Relaxed crystal structures

SnGe7O16 (Pmmm), relaxed in HSE06:
{"group": "Pmmm", "cell": {"a": 6.326, "b": 6.28, "c": 5.811}, "sites": [["Sn", "1a", 0, 0, 0], ["Ge", "1c", 0, 0, 0.5], ["Ge", "1f", 0.5, 0.5, 0], ["Ge", "1h", 0.5, 0.5, 0.5], ["Ge", "2s", 0.5, 0, 0.2522], ["Ge", "2r", 0, 0.5, 0.2545], ["O", "2i", 0.3167, 0, 0], ["O", "2j", 0.3081, 0, 0.5], ["O", "2k", 0.1909, 0.5, 0], ["O", "2l", 0.196, 0.5, 0.5], ["O", "4u", 0, 0.2007, 0.2667], ["O", "4v", 0.5, 0.3073, 0.2497]]}
